Relaxed structures: I4/mcm Mo2B(101) on Fm-3m Cu(111)

4 cells of Mo2B(101) on 14 of Cu(111), with [1-3-1] along [11-2]; the film is strained by −0.6% and −3.7% in the plane and +1.7% along its normal. The learned potential PET-MAD placed the film on the substrate, for up to three pairs of terminations. DFT then relaxed up to 6 Å on each side of the interface, with the rest of the substrate held and the rest of the film rigid, and the same atoms of each slab alone.

The interface (28 B, 84 Cu and 56 Mo atoms), relaxed in r2SCAN+rVV10:
168
Lattice="-7.5718 -4.3716 0 2.5239 -8.7432 0 0 0 38.4" pbc="T T F"
Cu -5.047 -10.205 7.45
Cu -2.523 -10.205 7.45
Cu -6.309 -8.019 7.45
Cu -3.785 -8.019 7.45
Cu -1.261 -8.019 7.45
Cu 1.262 -8.019 7.45
Cu -5.047 -5.834 7.45
Cu -2.523 -5.834 7.45
Cu 0.001 -5.834 7.45
Cu -6.309 -3.648 7.45
Cu -3.785 -3.648 7.45
Cu -1.261 -3.648 7.45
Cu -2.523 -1.462 7.45
Cu 0.001 -1.462 7.45
Cu -5.048 -11.663 9.478
Cu -3.786 -9.477 9.478
Cu -1.262 -9.477 9.478
Cu -5.048 -7.291 9.478
Cu -2.524 -7.291 9.478
Cu 0 -7.291 9.478
Cu -6.31 -5.106 9.478
Cu -3.786 -5.105 9.478
Cu -1.262 -5.105 9.478
Cu 1.262 -5.106 9.478
Cu -5.048 -2.92 9.478
Cu -2.524 -2.92 9.478
Cu 0 -2.92 9.478
Cu -1.262 -0.734 9.478
Cu -3.781 -10.927 11.511
Cu -5.043 -8.741 11.511
Cu -2.519 -8.741 11.511
Cu 0.005 -8.741 11.511
Cu -6.305 -6.555 11.511
Cu -3.781 -6.555 11.511
Cu -1.257 -6.555 11.511
Cu 1.267 -6.555 11.511
Cu -7.567 -4.369 11.511
Cu -5.043 -4.369 11.511
Cu -2.519 -4.369 11.511
Cu 0.005 -4.369 11.511
Cu -3.781 -2.184 11.511
Cu -1.257 -2.184 11.511
Cu -2.507 -10.187 13.546
Cu -3.793 -8.021 13.542
Cu -3.765 -3.662 13.546
Cu -5.047 -10.215 13.56
Cu -6.289 -8.03 13.554
Cu -1.243 -8.025 13.558
Cu 1.254 -8.033 13.552
Cu -5.051 -5.834 13.587
Cu -2.515 -5.838 13.552
Cu 0.008 -5.824 13.567
Cu -6.304 -3.644 13.551
Cu -1.265 -3.64 13.551
Cu -2.522 -1.469 13.599
Cu 0.006 -1.445 13.562
Cu -2.542 -7.321 15.535
Cu -4.975 -2.906 15.509
Cu 0.035 -2.929 15.515
Cu -5.102 -11.693 15.568
Cu -3.789 -9.469 15.572
Cu -5.025 -7.304 15.635
Cu 0.032 -7.264 15.596
Cu -3.747 -5.114 15.625
Cu -1.269 -5.068 15.589
Cu -6.306 -5.049 15.648
Cu 1.273 -9.462 15.658
Cu -1.241 -9.447 15.684
Cu 1.308 -5.105 15.662
Cu -2.543 -2.936 15.652
Cu -3.774 -11.051 17.353
Cu -1.334 -6.603 17.438
Cu -6.334 -6.574 17.538
Cu -1.198 -2.26 17.502
Cu -0.007 -4.399 17.611
Cu -4.932 -4.295 17.627
Cu -2.65 -8.778 17.696
Cu -3.719 -6.524 17.657
Cu -1.269 -10.83 17.803
Cu 0.058 -8.591 17.765
Cu 1.378 -6.449 17.863
Cu -7.497 -4.435 18.026
Cu -2.42 -4.266 18.366
Cu -5.13 -8.476 18.478
Mo -3.851 -10.447 19.661
Mo -0.71 -5.985 19.687
Mo -5.187 -5.87 19.679
Mo -2.013 -1.548 19.713
B -1.704 -9.795 19.991
B 1.501 -5.447 19.965
Mo 0.217 -3.314 20.046
Mo -2.913 -7.731 20.095
B -2.937 -5.467 20.076
B 0.201 -1.044 20.089
Mo 1.48 -7.751 20.193
Mo -4.198 -3.351 20.171
Mo -5.082 -8.292 21.363
Mo -0.688 -8.308 21.413
Mo -1.923 -3.925 21.388
Mo -6.351 -3.923 21.455
B -5.072 -10.617 21.603
B -6.355 -6.265 21.604
B -1.938 -6.254 21.605
B -3.178 -1.894 21.652
Mo -2.83 -10.111 22.043
Mo -4.099 -5.754 22.039
Mo 0.329 -5.736 22.01
Mo -0.934 -1.377 22.067
Mo -2.812 -7.773 23.228
Mo 1.604 -7.767 23.236
Mo -4.072 -3.407 23.237
Mo 0.348 -3.404 23.218
B -3.749 -11.632 23.613
B -5.014 -7.269 23.586
B -0.599 -7.252 23.582
B -1.859 -2.896 23.594
Mo -4.946 -9.58 23.793
Mo -0.528 -9.579 23.818
Mo -6.203 -5.224 23.818
Mo -1.786 -5.212 23.798
Mo -2.7 -10.191 25.08
Mo -3.962 -5.819 25.08
Mo 0.455 -5.819 25.08
Mo -0.807 -1.447 25.08
B -3.852 -8.16 25.371
B 0.565 -8.16 25.371
B -5.114 -3.788 25.371
B -0.697 -3.788 25.371
Mo -4.807 -11.97 25.669
Mo -6.069 -7.599 25.669
Mo -1.652 -7.599 25.669
Mo -2.914 -3.227 25.669
Mo -4.873 -9.659 26.917
Mo -0.456 -9.659 26.917
Mo -6.135 -5.288 26.917
Mo -1.718 -5.288 26.917
B -2.701 -9.05 27.126
B 1.716 -9.05 27.126
B -3.963 -4.678 27.126
B 0.454 -4.678 27.126
Mo -2.535 -11.396 27.496
Mo -3.797 -7.024 27.496
Mo 0.62 -7.024 27.496
Mo -0.642 -2.653 27.496
Mo -4.687 -12.132 28.703
Mo -5.949 -7.76 28.703
Mo -1.532 -7.76 28.703
Mo -2.794 -3.388 28.703
B -5.766 -10.144 29.14
B -1.349 -10.144 29.14
B -7.028 -5.772 29.14
B -2.611 -5.772 29.14
Mo -3.605 -9.43 29.323
Mo 0.812 -9.43 29.323
Mo -4.867 -5.059 29.323
Mo -0.45 -5.059 29.323
Mo -2.487 -11.52 30.554
Mo -3.749 -7.148 30.554
Mo 0.668 -7.148 30.554
Mo -0.594 -2.776 30.554
B -4.771 -10.865 30.683
B -6.033 -6.493 30.683
B -1.616 -6.493 30.683
B -2.878 -2.121 30.683
Mo -5.808 -8.795 30.993
Mo -1.391 -8.795 30.993
Mo -7.07 -4.424 30.993
Mo -2.653 -4.424 30.993

The strained slab of I4/mcm Mo2B(101) alone (28 B and 56 Mo atoms), relaxed in r2SCAN+rVV10:
84
Lattice="-7.5718 -4.3716 0 2.5239 -8.7432 0 0 0 25.6" pbc="T T F"
Mo -3.867 -10.323 7.146
Mo -5.129 -5.952 7.146
Mo -0.712 -5.952 7.146
Mo -1.974 -1.58 7.146
B -1.654 -9.838 7.473
B -2.916 -5.467 7.473
B 1.501 -5.467 7.473
B 0.239 -1.095 7.473
Mo -2.874 -7.746 7.626
Mo 1.543 -7.746 7.626
Mo -4.136 -3.374 7.626
Mo 0.281 -3.374 7.626
Mo -5.048 -8.311 8.817
Mo -0.632 -8.311 8.817
Mo -6.31 -3.939 8.817
Mo -1.894 -3.939 8.817
B -5.06 -10.631 9.053
B -6.322 -6.26 9.053
B -1.905 -6.26 9.053
B -3.167 -1.888 9.053
Mo -2.815 -10.136 9.463
Mo -4.077 -5.764 9.463
Mo 0.339 -5.764 9.463
Mo -0.922 -1.393 9.463
Mo -2.791 -7.779 10.659
Mo 1.626 -7.779 10.659
Mo -4.053 -3.408 10.659
Mo 0.364 -3.408 10.659
B -3.731 -11.634 11.031
B -4.993 -7.263 11.031
B -0.576 -7.263 11.031
B -1.838 -2.891 11.031
Mo -4.923 -9.578 11.235
Mo -0.506 -9.578 11.235
Mo -6.185 -5.206 11.235
Mo -1.768 -5.206 11.235
Mo -2.678 -10.187 12.513
Mo -3.939 -5.816 12.513
Mo 0.478 -5.816 12.513
Mo -0.784 -1.444 12.513
B -3.829 -8.157 12.803
B 0.588 -8.157 12.803
B -5.091 -3.785 12.803
B -0.674 -3.785 12.803
Mo -4.784 -11.967 13.101
Mo -6.046 -7.596 13.101
Mo -1.629 -7.596 13.101
Mo -2.891 -3.224 13.101
Mo -4.85 -9.656 14.35
Mo -0.433 -9.656 14.35
Mo -6.112 -5.284 14.35
Mo -1.695 -5.284 14.35
B -2.678 -9.047 14.558
B 1.738 -9.047 14.558
B -3.94 -4.675 14.558
B 0.476 -4.675 14.558
Mo -2.512 -11.393 14.929
Mo -3.774 -7.021 14.929
Mo 0.643 -7.021 14.929
Mo -0.619 -2.649 14.929
Mo -4.665 -12.128 16.135
Mo -5.927 -7.757 16.135
Mo -1.51 -7.757 16.135
Mo -2.772 -3.385 16.135
B -5.744 -10.14 16.572
B -1.327 -10.14 16.572
B -7.006 -5.769 16.572
B -2.589 -5.769 16.572
Mo -3.582 -9.427 16.755
Mo 0.835 -9.427 16.755
Mo -4.844 -5.056 16.755
Mo -0.427 -5.056 16.755
Mo -2.464 -11.516 17.986
Mo -3.726 -7.145 17.986
Mo 0.69 -7.145 17.986
Mo -0.571 -2.773 17.986
B -4.748 -10.861 18.115
B -6.01 -6.49 18.115
B -1.593 -6.49 18.115
B -2.855 -2.118 18.115
Mo -5.785 -8.792 18.425
Mo -1.368 -8.792 18.425
Mo -7.047 -4.42 18.425
Mo -2.63 -4.42 18.425
